Relaxed structures from a DFT study of one Ar atom in amorphous silicon oxycarbide with 9% C and no H (modelled as Si42C10O64)

They can include metastable forms, forms that only their symmetry keeps from distorting, and reference structures, such as a clean host or a free molecule. Many lattices were held, and may come from another functional. Learned potentials proposed many of the starting structures, and made any amorphous part.

A cell of the film with one added Ar (1 Ar, 10 C, 64 O and 42 Si atoms), relaxed in r2SCAN+rVV10:
117
Lattice="11.5211 0.0333 0.2848 0.0338 11.5168 0.5109 0.2905 0.5199 11.7174" pbc="T T T"
O 0.249 8.831 0.474
Si 11.064 0.724 0.601
Si 7.918 7.413 0.647
O 4.878 2.654 0.843
C 4.296 5.517 0.864
O 9.727 1.335 1.321
O 1.62 4.453 1.406
O 11.359 6.429 1.434
Si 0.413 3.327 1.497
O 6.968 4.506 1.503
O 2.721 1.247 1.592
Si 9.976 5.593 1.616
O 6.614 7.094 1.564
O 8.792 8.417 1.594
Si 5.883 5.703 1.867
O 10.468 4.092 1.953
Si 0.526 9.287 1.998
Si 3.993 2.142 2.095
Si 2.947 5.117 2.133
C 0.264 11.117 2.177
O 7.413 1.407 2.35
Si 1.492 0.651 2.523
O 1.983 8.839 2.525
Si 8.924 1.035 2.671
O 9.27 6.247 2.917
O 4.884 1.131 2.997
C 0.758 2.311 3.078
O 2.585 6.432 3.057
Si 9.207 7.88 3.097
C 3.577 3.659 3.151
O 5.542 5.606 3.447
Si 6.33 1.61 3.519
C 10.759 8.682 3.622
O 9.07 10.974 3.587
Si 2.465 7.91 3.768
Si 10.581 10.486 3.845
O 6.311 3.167 3.865
O 9.556 1.737 3.991
Si 2.096 3.189 4.094
Si 5.099 4.183 4.111
O 8.096 8.06 4.249
O 2.182 11.197 4.184
O 3.895 8.535 4.256
Si 10.901 2.359 4.623
O 1.405 4.548 4.684
O 6.806 0.825 4.811
O 10.439 3.849 5.098
O 2.562 2.185 5.298
Si 11.19 7.998 5.348
C 1.421 8.42 5.335
Si 1.355 10.335 5.314
O 11.302 10.825 5.273
O 11.011 6.381 5.414
O 5.896 7.715 5.64
O 5.048 4.294 5.72
Si 11.505 4.886 5.712
O 3.606 6.457 5.684
Si 4.329 7.939 5.703
Si 7.377 8.293 5.656
O 7.342 9.878 5.915
O 11.567 1.706 5.994
Si 1.557 1.35 6.261
O 4.965 10.899 6.418
Si 6.563 11.197 6.384
Si 4.173 5.262 6.637
O 10.338 8.584 6.637
O 8.063 7.565 6.923
C 1.928 11.055 6.884
O 0.267 4.55 7
O 2.959 4.4 7.216
Si 1.869 8.049 7.197
C 3.678 8.612 7.367
Si 3.708 10.546 7.385
Ar 8.071 4.12 7.695
O 1.839 1.76 7.812
O 5.011 6.043 7.778
O 1.643 6.556 7.812
Si 9.223 8.278 7.801
O 7.208 11.706 7.767
Si 1.576 4.926 7.877
O 0.874 8.945 8.185
Si 0.911 10.55 8.389
Si 4.643 7.447 8.524
O 8.693 9.639 8.521
O 3.967 11.556 8.688
Si 2.651 0.788 8.875
O 11.046 11.414 8.882
O 9.678 7.237 8.951
O 6.001 8.177 9.025
Si 7.832 10.93 9.037
O 1.564 4.19 9.303
O 10.451 2.411 9.518
Si 10.288 0.782 9.553
O 1.756 10.997 9.724
O 3.868 6.939 9.858
O 6.52 10.551 9.941
O 8.765 11.91 9.912
O 10.71 5.042 10.022
O 2.842 1.78 10.114
Si 10.261 6.581 10.309
Si 6.228 9.035 10.393
Si 2.198 3.258 10.475
Si 10.523 3.564 10.689
O 11.607 7.457 10.653
O 3.578 4.102 10.816
O 6.468 4.731 10.871
O 7.647 8.626 11.039
O 8.982 3.692 11.345
Si 3.979 7.383 11.422
O 4.955 8.723 11.371
C 0.582 2.945 11.538
O 10.926 11.902 11.522
Si 4.968 4.476 11.591
Si 7.929 4.886 11.719
Si 0.833 7.823 11.735
C 9.13 6.409 11.81
O 2.432 7.672 11.79

A cell of the film with one added Ar (1 Ar, 10 C, 64 O and 42 Si atoms), relaxed in r2SCAN+rVV10:
117
Lattice="11.5211 0.0333 0.2848 0.0338 11.5168 0.5109 0.2905 0.5199 11.7174" pbc="T T T"
O 0.25 8.833 0.469
Si 11.065 0.726 0.597
Si 7.921 7.412 0.64
O 4.88 2.654 0.843
C 4.296 5.517 0.859
O 9.726 1.336 1.315
O 1.621 4.456 1.4
O 11.359 6.431 1.43
Si 0.414 3.329 1.492
O 6.967 4.503 1.501
O 2.727 1.249 1.593
Si 9.976 5.594 1.613
O 6.619 7.088 1.557
O 8.799 8.413 1.584
Si 5.883 5.702 1.862
Ar 5.907 10.182 1.911
O 10.469 4.093 1.951
Si 0.527 9.291 1.993
Si 3.993 2.15 2.098
Si 2.947 5.122 2.128
C 0.265 11.121 2.174
O 7.415 1.426 2.354
Si 1.494 0.654 2.519
O 1.984 8.845 2.519
Si 8.924 1.041 2.667
O 9.271 6.248 2.914
O 4.882 1.155 3.017
C 0.761 2.315 3.074
C 3.577 3.668 3.148
O 2.583 6.437 3.051
Si 9.208 7.882 3.09
O 5.54 5.614 3.442
Si 6.335 1.627 3.526
C 10.758 8.685 3.617
O 9.067 10.978 3.58
Si 2.465 7.915 3.762
Si 10.579 10.49 3.84
O 6.318 3.183 3.872
O 9.561 1.737 3.987
Si 2.097 3.194 4.091
Si 5.099 4.192 4.11
O 8.092 8.065 4.237
O 2.183 11.199 4.18
O 3.895 8.54 4.252
Si 10.903 2.362 4.62
O 1.406 4.553 4.681
O 6.812 0.832 4.811
O 10.439 3.852 5.096
O 2.563 2.189 5.294
Si 11.191 8.001 5.342
C 1.422 8.424 5.33
Si 1.354 10.339 5.31
O 11.302 10.828 5.268
O 11.013 6.385 5.407
O 5.895 7.72 5.634
Si 7.377 8.297 5.647
O 5.044 4.299 5.717
Si 11.505 4.89 5.709
O 3.603 6.463 5.679
Si 4.328 7.944 5.698
O 7.344 9.881 5.906
O 11.57 1.709 5.99
Si 1.559 1.354 6.257
O 4.968 10.902 6.413
Si 6.566 11.2 6.379
Si 4.169 5.267 6.633
O 10.339 8.586 6.633
O 8.066 7.567 6.912
C 1.929 11.059 6.879
O 0.265 4.555 6.997
O 2.955 4.404 7.212
Si 1.868 8.052 7.192
C 3.678 8.616 7.362
Si 3.709 10.549 7.38
O 1.84 1.763 7.808
O 5.009 6.047 7.772
O 1.642 6.561 7.809
Si 9.223 8.277 7.795
O 7.21 11.702 7.765
Si 1.574 4.93 7.875
O 0.873 8.949 8.181
Si 0.911 10.553 8.385
Si 4.641 7.449 8.52
O 8.692 9.636 8.517
O 3.967 11.559 8.683
Si 2.652 0.79 8.871
O 9.677 7.235 8.945
O 11.046 11.417 8.877
O 6 8.177 9.021
Si 7.831 10.927 9.035
O 1.565 4.193 9.3
O 10.445 2.411 9.515
Si 10.288 0.782 9.551
O 1.758 10.999 9.719
O 3.864 6.937 9.851
O 6.518 10.55 9.937
O 8.765 11.903 9.914
O 10.708 5.041 10.016
O 2.841 1.781 10.111
Si 10.261 6.58 10.304
Si 6.227 9.034 10.389
Si 2.198 3.26 10.472
O 11.605 7.458 10.648
Si 10.523 3.564 10.686
O 3.579 4.1 10.813
O 6.468 4.729 10.868
O 7.646 8.624 11.033
O 8.982 3.692 11.343
Si 3.977 7.38 11.415
O 4.951 8.719 11.362
C 0.582 2.947 11.534
O 10.93 11.903 11.518
Si 4.969 4.475 11.589
Si 7.928 4.885 11.717
Si 0.832 7.824 11.73
C 9.13 6.407 11.805
O 2.431 7.671 11.786

A cell of the film with one added Ar (1 Ar, 10 C, 64 O and 42 Si atoms), relaxed in r2SCAN+rVV10:
117
Lattice="11.5211 0.0333 0.2848 0.0338 11.5168 0.5109 0.2905 0.5199 11.7174" pbc="T T T"
O 0.237 8.844 0.497
Si 11.049 0.738 0.626
Si 7.908 7.421 0.666
O 4.866 2.664 0.873
C 4.283 5.527 0.888
O 9.71 1.348 1.343
O 1.607 4.467 1.43
Si 0.4 3.34 1.522
O 6.956 4.511 1.529
O 11.345 6.442 1.46
O 2.713 1.26 1.622
Si 9.962 5.605 1.641
O 6.607 7.095 1.585
O 8.784 8.425 1.611
Si 5.87 5.71 1.891
O 10.455 4.104 1.981
Si 0.512 9.302 2.021
Ar 5.907 10.143 2.047
Si 3.979 2.161 2.128
Si 2.933 5.132 2.158
C 0.25 11.133 2.201
O 7.399 1.436 2.384
Si 1.48 0.665 2.548
O 1.969 8.855 2.549
Si 8.908 1.052 2.695
O 9.256 6.26 2.942
O 4.866 1.167 3.049
C 0.746 2.326 3.103
O 2.569 6.448 3.08
Si 9.192 7.894 3.118
C 3.563 3.68 3.179
O 5.528 5.623 3.47
Si 6.32 1.637 3.557
C 10.743 8.696 3.645
O 9.053 10.989 3.608
Si 2.448 7.925 3.792
O 6.304 3.193 3.903
Si 10.565 10.501 3.867
O 9.546 1.749 4.015
Si 2.082 3.205 4.121
Si 5.085 4.203 4.14
O 2.169 11.21 4.208
O 8.078 8.077 4.266
O 3.878 8.551 4.282
Si 10.888 2.373 4.649
O 1.39 4.565 4.71
O 6.798 0.842 4.841
O 10.424 3.862 5.125
O 2.547 2.201 5.324
Si 1.339 10.35 5.338
O 11.286 10.839 5.296
O 10.996 6.396 5.438
Si 11.174 8.013 5.371
C 1.405 8.434 5.359
O 5.03 4.312 5.748
Si 11.49 4.901 5.738
O 3.588 6.474 5.709
O 5.879 7.731 5.662
Si 4.312 7.955 5.728
Si 7.361 8.309 5.676
O 7.327 9.892 5.937
O 11.553 1.719 6.019
Si 1.542 1.365 6.286
O 4.95 10.913 6.441
Si 6.549 11.211 6.41
Si 4.154 5.279 6.663
O 10.322 8.6 6.66
O 8.049 7.579 6.943
C 1.913 11.07 6.908
O 0.25 4.565 7.025
O 2.941 4.416 7.241
Si 1.852 8.063 7.221
C 3.661 8.627 7.391
Si 3.693 10.561 7.409
O 1.824 1.773 7.838
O 4.993 6.061 7.803
O 1.627 6.571 7.837
Si 9.207 8.291 7.824
O 7.188 11.713 7.797
Si 1.559 4.941 7.904
O 0.857 8.959 8.209
Si 0.896 10.563 8.413
Si 4.624 7.463 8.549
O 8.676 9.649 8.547
O 3.952 11.57 8.711
Si 2.637 0.8 8.9
O 11.032 11.427 8.906
O 9.664 7.25 8.975
O 5.982 8.196 9.048
Si 7.816 10.94 9.066
O 1.552 4.204 9.329
O 10.435 2.424 9.54
Si 10.274 0.795 9.578
O 1.743 11.008 9.748
O 3.849 6.951 9.881
O 8.751 11.92 9.938
O 10.694 5.053 10.041
O 6.507 10.562 9.974
O 2.825 1.791 10.14
Si 10.248 6.592 10.332
Si 6.213 9.046 10.42
Si 2.184 3.27 10.501
Si 10.51 3.576 10.712
O 11.594 7.467 10.678
O 3.566 4.11 10.843
O 6.455 4.739 10.897
O 7.633 8.629 11.057
O 8.97 3.702 11.369
Si 3.964 7.392 11.446
O 4.939 8.73 11.395
O 10.914 11.915 11.546
C 0.568 2.959 11.563
Si 4.955 4.485 11.618
Si 7.916 4.895 11.745
C 9.118 6.417 11.833
O 2.418 7.681 11.818
Si 0.819 7.834 11.76

A cell of the film with one added Ar (1 Ar, 10 C, 64 O and 42 Si atoms), relaxed in r2SCAN+rVV10:
117
Lattice="11.5211 0.0333 0.2848 0.0338 11.5168 0.5109 0.2905 0.5199 11.7174" pbc="T T T"
O 0.235 8.813 0.439
Si 11.051 0.702 0.566
Si 7.904 7.396 0.614
O 4.868 2.635 0.804
C 4.281 5.5 0.832
O 9.713 1.313 1.285
O 1.605 4.434 1.37
O 11.347 6.411 1.4
Si 0.399 3.306 1.462
O 6.957 4.489 1.476
O 6.599 7.077 1.53
O 2.707 1.227 1.554
Si 9.964 5.575 1.582
O 8.778 8.399 1.561
Si 5.869 5.686 1.834
O 10.455 4.072 1.918
Si 0.513 9.267 1.963
Si 3.98 2.122 2.055
Si 2.931 5.097 2.098
C 0.25 11.097 2.143
O 7.4 1.388 2.315
Si 1.479 0.63 2.486
O 1.969 8.818 2.491
Si 8.911 1.015 2.636
O 9.259 6.228 2.883
O 4.87 1.109 2.955
C 0.746 2.291 3.042
O 2.568 6.41 3.024
C 3.563 3.638 3.112
Si 9.194 7.86 3.063
O 5.527 5.587 3.413
Si 6.315 1.588 3.481
C 10.745 8.662 3.587
O 9.056 10.954 3.553
Si 2.452 7.89 3.734
O 6.294 3.143 3.832
Si 10.568 10.466 3.811
O 9.545 1.715 3.957
Si 2.085 3.166 4.058
Si 5.083 4.162 4.073
O 2.169 11.177 4.148
O 8.081 8.033 4.213
O 3.883 8.513 4.222
Si 10.89 2.338 4.589
O 1.394 4.523 4.653
O 6.79 0.798 4.771
O 10.425 3.827 5.066
O 11.289 10.804 5.24
O 2.556 2.16 5.258
Si 11.179 7.976 5.311
C 1.409 8.4 5.301
Si 1.342 10.316 5.28
O 11.004 6.359 5.372
O 5.881 7.685 5.609
Si 7.362 8.263 5.621
O 5.027 4.275 5.68
Si 11.493 4.864 5.678
O 3.586 6.437 5.65
Si 4.314 7.916 5.669
O 7.325 9.847 5.874
O 11.561 1.686 5.958
Si 1.551 1.328 6.224
Si 6.552 11.169 6.344
O 4.953 10.88 6.39
Si 4.154 5.239 6.601
O 10.325 8.558 6.601
C 1.916 11.034 6.85
O 8.051 7.536 6.888
O 0.248 4.532 6.967
O 2.938 4.378 7.176
Si 1.854 8.028 7.163
C 3.664 8.589 7.333
Si 3.694 10.521 7.355
O 4.991 6.02 7.743
O 7.213 11.671 7.721
O 1.836 1.739 7.775
Si 1.559 4.906 7.843
O 1.627 6.536 7.781
Si 9.212 8.249 7.765
O 0.858 8.926 8.15
Si 0.895 10.531 8.354
Ar 5.778 2.708 8.469
Si 4.627 7.422 8.491
O 8.683 9.607 8.488
O 3.95 11.521 8.663
Si 2.638 0.765 8.843
O 11.031 11.398 8.844
O 9.667 7.208 8.915
O 5.988 8.149 8.992
Si 7.823 10.9 8.999
O 1.55 4.168 9.268
Si 10.272 0.761 9.519
O 10.426 2.391 9.485
O 1.736 10.979 9.691
O 3.853 6.916 9.825
O 6.504 10.527 9.895
O 8.75 11.881 9.88
O 10.696 5.02 9.992
O 2.825 1.758 10.083
Si 10.249 6.56 10.277
Si 2.183 3.238 10.442
Si 6.214 9.013 10.356
O 11.594 7.437 10.619
Si 10.506 3.542 10.659
O 3.56 4.084 10.788
O 6.455 4.731 10.845
O 7.632 8.61 11.006
O 8.964 3.675 11.314
O 4.94 8.704 11.334
Si 3.965 7.365 11.388
C 0.567 2.924 11.504
O 10.913 11.881 11.486
Si 4.953 4.461 11.558
Si 7.916 4.872 11.691
Si 0.82 7.804 11.701
C 9.117 6.392 11.777
O 2.419 7.655 11.756

A cell of the film (10 C, 64 O and 42 Si atoms), relaxed in r2SCAN+rVV10:
116
Lattice="11.5211 0.0333 0.2848 0.0338 11.5168 0.5109 0.2905 0.5199 11.7174" pbc="T T T"
O 0.247 8.832 0.474
Si 11.067 0.724 0.599
Si 7.918 7.414 0.649
O 4.875 2.655 0.836
C 4.297 5.518 0.863
O 9.73 1.336 1.318
O 1.623 4.453 1.403
O 11.361 6.429 1.434
Si 0.415 3.326 1.495
O 6.968 4.505 1.504
O 2.722 1.246 1.59
Si 9.978 5.593 1.617
O 6.614 7.094 1.565
O 8.792 8.416 1.597
Si 5.883 5.703 1.867
O 10.47 4.092 1.952
Si 0.526 9.287 1.998
Si 3.994 2.142 2.09
Si 2.949 5.117 2.132
C 0.264 11.117 2.176
O 7.417 1.413 2.346
Si 1.493 0.65 2.521
O 1.983 8.838 2.525
Si 8.926 1.037 2.668
O 9.273 6.246 2.918
O 4.888 1.13 2.987
C 0.76 2.311 3.076
C 3.579 3.658 3.148
O 2.586 6.431 3.057
Si 9.208 7.879 3.099
O 5.542 5.603 3.447
Si 6.332 1.608 3.514
C 10.759 8.682 3.623
O 9.069 10.975 3.583
Si 2.466 7.91 3.768
Si 10.58 10.487 3.844
O 6.31 3.163 3.87
O 9.559 1.736 3.989
Si 2.098 3.188 4.092
Si 5.099 4.181 4.112
O 2.182 11.197 4.183
O 8.097 8.054 4.251
O 3.896 8.535 4.256
Si 10.903 2.359 4.622
O 1.408 4.548 4.681
O 6.809 0.814 4.8
O 10.44 3.849 5.097
O 2.564 2.185 5.296
Si 11.191 7.998 5.347
C 1.422 8.421 5.336
Si 1.355 10.336 5.314
O 11.302 10.825 5.273
O 11.015 6.381 5.409
O 5.895 7.711 5.641
O 5.046 4.295 5.72
Si 11.508 4.887 5.709
O 3.604 6.458 5.684
Si 4.329 7.94 5.703
Si 7.377 8.287 5.658
O 7.343 9.871 5.916
O 11.57 1.706 5.992
Si 1.559 1.351 6.259
O 4.966 10.898 6.415
Si 6.565 11.192 6.38
Si 4.172 5.263 6.637
O 10.338 8.581 6.638
O 8.064 7.559 6.926
C 1.929 11.056 6.882
O 0.267 4.552 6.997
O 2.958 4.401 7.216
Si 1.869 8.05 7.197
C 3.679 8.613 7.367
Si 3.709 10.547 7.384
O 1.84 1.761 7.81
O 5.008 6.045 7.779
O 1.643 6.558 7.813
Si 9.224 8.276 7.802
O 7.209 11.702 7.762
Si 1.575 4.927 7.876
O 0.875 8.947 8.186
Si 0.913 10.552 8.389
Si 4.642 7.448 8.525
O 8.693 9.636 8.52
O 3.969 11.558 8.685
Si 2.654 0.79 8.873
O 11.049 11.417 8.88
O 9.679 7.237 8.954
O 6.001 8.177 9.027
Si 7.832 10.929 9.034
O 1.561 4.19 9.3
O 10.447 2.413 9.517
Si 10.289 0.783 9.552
O 1.76 10.999 9.723
O 3.866 6.943 9.859
O 6.521 10.551 9.939
O 8.766 11.908 9.91
O 10.709 5.042 10.022
O 2.846 1.783 10.112
Si 10.262 6.582 10.311
Si 6.229 9.037 10.394
Si 2.199 3.261 10.472
Si 10.524 3.564 10.69
O 11.609 7.457 10.654
O 3.578 4.108 10.809
O 6.469 4.736 10.869
O 7.647 8.629 11.041
O 8.983 3.694 11.346
Si 3.98 7.386 11.423
O 4.956 8.726 11.373
C 0.585 2.946 11.536
O 10.929 11.903 11.519
Si 4.968 4.479 11.587
Si 7.929 4.888 11.72
Si 0.834 7.824 11.736
C 9.131 6.41 11.812
O 2.433 7.676 11.793

A cell of the film (10 C, 64 O and 42 Si atoms), relaxed in r2SCAN+rVV10:
116
Lattice="12.1767 0.158 0.2167 0.1586 11.6059 -0.4266 0.2166 -0.4225 12.1184" pbc="T T T"
Si 0.808 10.445 -0.281
Si 2.37 4.039 0.129
O 7.179 9.502 0.176
Si 4.47 6.006 0.276
C 4.895 7.83 0.523
C 3.712 2.784 0.559
Si 3.103 8.58 0.644
Si 11.928 4.82 0.838
Si 5.444 3.28 0.928
O 3.467 0.131 1.024
O 10.744 5.886 1.02
O 6.439 1.968 1.053
C 11.385 3.039 1.132
C 1.685 7.433 1.113
Si 9.439 2.859 1.226
O 0.528 10.081 1.272
C 8.33 4.491 1.391
Si 7.711 9.878 1.63
C 1.284 4.52 1.685
O 7.567 11.443 1.684
Si 3.144 1.527 1.788
O 3.799 5.736 1.823
O 3.148 9.622 1.888
Si 9.54 5.652 2.024
Si 0.567 8.631 1.988
O 9.259 9.66 2.022
O 1.578 1.728 2.193
O 11.287 8.121 2.233
Si 7.285 1.388 2.348
Si 2.221 6.039 2.279
Si 5.738 7.739 2.3
Si 0.515 2.952 2.391
O 8.932 7.074 2.418
O 8.773 2.039 2.49
O 5.7 3.871 2.451
O 6.391 6.297 2.581
O 6.898 8.847 2.564
Si 6.998 4.791 2.723
Si 9.814 8.374 2.791
O 5.239 10.842 2.985
O 3.933 1.561 3.205
Si 4.062 9.739 3.197
O 10.195 4.911 3.326
O 4.636 8.227 3.416
O 0.947 8.841 3.553
O 6.488 1.495 3.772
O 2.02 6.515 3.855
Si 5.079 0.753 4.019
O 12.208 3.084 4.165
O 7.707 4.551 4.175
O 9.79 8.44 4.401
O 3.157 10.315 4.374
Si 9.269 4.617 4.642
Si 1.134 7.674 4.662
O 9.822 3.234 5.283
O 11.898 7.131 5.268
O 9.518 5.935 5.545
Si 10.304 7.365 5.498
Si 3.474 11.402 5.536
O 4.7 0.572 5.599
Si 11.414 2.977 5.584
O 2.148 0.907 5.957
O 1.71 8.426 5.997
O 11.755 1.582 6.356
O 11.792 4.142 6.655
O 9.957 8.026 6.911
O 3.346 10.458 6.861
O 0.809 10.896 6.939
Si 0.875 0.874 6.965
Si 1.907 9.668 7.053
Si 11.144 4.537 8.101
O 1.328 1.827 8.203
O 9.592 4.019 8.246
O 11.293 6.142 8.208
Si 10.334 7.428 8.353
O 1.857 9.051 8.539
O 2.358 4.343 8.802
O 7.048 3.346 9.126
O 11.035 8.696 9.063
Si 1.327 3.115 9.225
O 4.96 4.922 9.168
O 9.028 6.894 9.157
O 3.359 6.967 9.216
Si 8.662 3.265 9.348
O 11.989 3.85 9.289
O 9.138 1.712 9.453
Si 3.433 5.344 9.542
Si 2.316 8.126 9.766
O 4.655 2.462 9.963
Si 5.706 3.722 9.979
O 9.883 10.939 10.082
O 6.878 7.852 10.224
O 1.147 7.168 10.397
Si 10.57 9.497 10.386
O 3.611 0.143 10.586
Si 8.417 7.407 10.561
Si 9.89 0.935 10.66
O 11.472 1.307 10.66
O 8.864 3.976 10.79
Si 3.557 1.728 10.927
C 1.811 2.462 10.914
O 5.306 9.82 11.011
O 9.496 8.511 11.091
C 2.666 9.206 11.277
O 11.887 9.709 11.262
Si 3.9 10.568 11.264
O 0.513 4.938 11.365
C 3.182 5.201 11.369
Si 6.117 8.515 11.5
Si 0.368 1.466 11.633
Si 1.577 6.159 11.601
O 8.237 6.277 11.713
C 6.061 4.261 11.793
Si 7.909 4.689 11.911
O 0.962 0.021 12.104
O 9.284 1.483 12.064

A cell of the film with one added Ar (1 Ar, 10 C, 64 O and 42 Si atoms), relaxed in r2SCAN+rVV10:
117
Lattice="12.1767 0.158 0.2167 0.1586 11.6059 -0.4266 0.2166 -0.4225 12.1184" pbc="T T T"
Si 0.806 10.445 -0.283
Si 2.371 4.038 0.126
O 7.171 9.519 0.17
Si 4.469 6.006 0.273
C 4.895 7.83 0.52
C 3.712 2.782 0.554
Si 3.102 8.582 0.644
Si 11.928 4.82 0.838
Si 5.444 3.278 0.926
O 3.471 0.129 1.017
O 10.743 5.886 1.019
O 6.439 1.966 1.055
C 11.386 3.039 1.13
C 1.685 7.434 1.112
Si 9.438 2.859 1.225
O 0.525 10.081 1.27
C 8.328 4.49 1.389
Si 7.71 9.88 1.625
C 1.285 4.519 1.684
O 7.572 11.444 1.696
Si 3.146 1.524 1.782
O 3.799 5.737 1.822
O 3.151 9.625 1.888
Si 9.54 5.65 2.023
Si 0.566 8.632 1.988
O 9.259 9.655 2.011
O 1.58 1.727 2.189
O 11.287 8.119 2.236
Si 2.221 6.04 2.278
Si 5.738 7.738 2.296
Si 7.285 1.39 2.352
Si 0.517 2.951 2.39
O 5.698 3.871 2.449
O 8.932 7.071 2.422
O 8.773 2.042 2.49
O 6.39 6.296 2.577
O 6.899 8.844 2.556
Si 6.996 4.79 2.721
Si 9.813 8.373 2.79
O 5.244 10.84 2.992
O 3.934 1.554 3.199
Si 4.066 9.738 3.198
O 10.195 4.906 3.324
O 4.638 8.225 3.413
O 0.946 8.846 3.552
O 6.486 1.5 3.775
O 2.016 6.52 3.853
Si 5.079 0.754 4.022
O 12.21 3.083 4.164
O 7.706 4.551 4.174
O 9.786 8.445 4.399
O 3.162 10.311 4.377
Si 9.268 4.617 4.64
Si 1.131 7.679 4.661
O 9.823 3.236 5.283
O 11.894 7.137 5.266
Ar 3.685 4.036 5.539
O 9.516 5.937 5.54
Si 10.3 7.368 5.496
Si 3.473 11.402 5.536
O 4.696 0.578 5.602
Si 11.415 2.979 5.582
O 2.143 0.902 5.951
O 1.706 8.429 5.996
O 11.753 1.585 6.356
O 11.794 4.145 6.652
O 9.953 8.026 6.911
O 3.343 10.462 6.864
O 0.806 10.899 6.941
Si 0.873 0.875 6.963
Si 1.903 9.671 7.054
Si 11.145 4.538 8.098
O 1.332 1.83 8.198
O 9.592 4.021 8.243
O 11.293 6.143 8.205
Si 10.333 7.428 8.352
O 1.854 9.052 8.539
O 2.356 4.347 8.801
O 7.048 3.347 9.123
O 11.033 8.697 9.062
Si 1.327 3.117 9.221
O 4.959 4.922 9.165
O 9.03 6.891 9.159
O 3.36 6.969 9.216
Si 8.662 3.268 9.345
O 11.988 3.849 9.286
O 9.139 1.715 9.452
Si 3.433 5.346 9.54
Si 2.314 8.126 9.765
O 4.653 2.46 9.953
Si 5.705 3.721 9.975
O 9.88 10.941 10.079
O 6.879 7.85 10.222
O 1.145 7.167 10.395
Si 10.567 9.499 10.384
O 3.608 0.143 10.579
Si 8.417 7.407 10.56
Si 9.889 0.937 10.658
O 11.472 1.306 10.658
O 8.863 3.98 10.786
Si 3.556 1.728 10.92
C 1.811 2.463 10.911
O 5.299 9.815 10.994
O 9.493 8.514 11.09
C 2.663 9.206 11.276
O 11.884 9.712 11.259
Si 3.898 10.567 11.256
O 0.513 4.938 11.364
C 3.181 5.202 11.367
Si 6.114 8.516 11.494
Si 0.368 1.466 11.631
Si 1.576 6.16 11.6
O 8.236 6.28 11.716
C 6.059 4.26 11.789
Si 7.908 4.69 11.909
O 0.963 0.022 12.102
O 9.284 1.484 12.063

A cell of the film with one added Ar (1 Ar, 10 C, 64 O and 42 Si atoms), relaxed in r2SCAN+rVV10:
117
Lattice="12.1767 0.158 0.2167 0.1586 11.6059 -0.4266 0.2166 -0.4225 12.1184" pbc="T T T"
Si 0.807 10.445 -0.278
Si 2.37 4.038 0.131
O 7.177 9.512 0.183
Si 4.47 6.006 0.278
C 4.896 7.83 0.528
C 3.711 2.782 0.56
Si 3.103 8.582 0.65
Si 11.928 4.82 0.841
Si 5.443 3.278 0.93
O 3.469 0.13 1.027
O 10.742 5.884 1.02
O 6.439 1.967 1.057
C 11.384 3.038 1.134
C 1.685 7.434 1.117
Si 9.437 2.858 1.228
O 0.527 10.081 1.276
C 8.328 4.49 1.393
Si 7.71 9.881 1.638
C 1.283 4.519 1.688
O 7.568 11.445 1.701
Si 3.143 1.526 1.791
O 3.799 5.736 1.826
O 3.15 9.624 1.894
Si 9.538 5.651 2.024
Si 0.566 8.631 1.992
O 9.26 9.66 2.026
O 1.577 1.727 2.193
O 11.287 8.12 2.233
Si 2.221 6.039 2.282
Si 5.738 7.74 2.305
Si 7.283 1.391 2.356
Si 0.514 2.951 2.393
O 8.929 7.075 2.413
O 8.771 2.041 2.495
O 5.698 3.872 2.451
O 6.39 6.297 2.585
O 6.898 8.847 2.57
Si 6.996 4.791 2.725
Si 9.814 8.371 2.791
O 5.24 10.844 2.995
O 3.927 1.559 3.211
Si 4.064 9.74 3.203
O 10.193 4.913 3.328
O 4.637 8.228 3.421
O 0.943 8.84 3.557
O 6.48 1.507 3.775
O 2.021 6.516 3.859
Si 5.077 0.757 4.026
O 12.207 3.082 4.167
O 7.706 4.551 4.177
O 9.791 8.428 4.4
O 3.16 10.315 4.382
Si 9.267 4.615 4.644
Si 1.134 7.674 4.666
Ar 8.953 11.517 5.208
O 9.821 3.232 5.283
O 11.9 7.127 5.274
Si 10.306 7.359 5.501
Si 3.474 11.404 5.542
O 4.698 0.578 5.607
Si 11.412 2.975 5.586
O 9.519 5.93 5.551
O 2.146 0.906 5.961
O 1.709 8.427 6
O 11.754 1.583 6.359
O 11.79 4.142 6.657
O 9.958 8.026 6.912
O 3.344 10.461 6.869
O 0.806 10.896 6.943
Si 0.873 0.874 6.969
Si 1.905 9.669 7.058
Si 11.141 4.535 8.102
O 1.327 1.827 8.207
O 9.589 4.017 8.247
O 11.289 6.141 8.209
Si 10.332 7.429 8.355
O 1.856 9.052 8.543
O 2.355 4.345 8.806
O 7.046 3.343 9.127
O 11.033 8.696 9.066
Si 1.325 3.116 9.227
O 4.958 4.92 9.169
O 9.026 6.896 9.159
O 3.36 6.968 9.22
Si 8.66 3.263 9.348
O 11.987 3.849 9.291
O 9.138 1.71 9.455
Si 3.432 5.344 9.544
Si 2.316 8.126 9.77
O 4.652 2.459 9.959
Si 5.703 3.72 9.979
O 9.88 10.938 10.084
O 6.879 7.855 10.229
O 1.146 7.168 10.401
Si 10.569 9.496 10.389
O 3.608 0.142 10.588
Si 8.417 7.407 10.563
Si 9.888 0.934 10.663
O 11.472 1.305 10.663
O 8.862 3.975 10.79
Si 3.555 1.727 10.927
C 1.81 2.462 10.917
O 5.304 9.82 11.011
O 9.495 8.511 11.095
C 2.665 9.206 11.282
O 11.886 9.71 11.264
Si 3.899 10.568 11.267
O 0.513 4.938 11.368
C 3.181 5.202 11.372
Si 6.118 8.518 11.505
Si 0.367 1.465 11.636
Si 1.577 6.16 11.605
O 8.236 6.276 11.714
C 6.058 4.26 11.793
Si 7.907 4.688 11.911
O 0.962 0.021 12.106
O 9.283 1.482 12.067
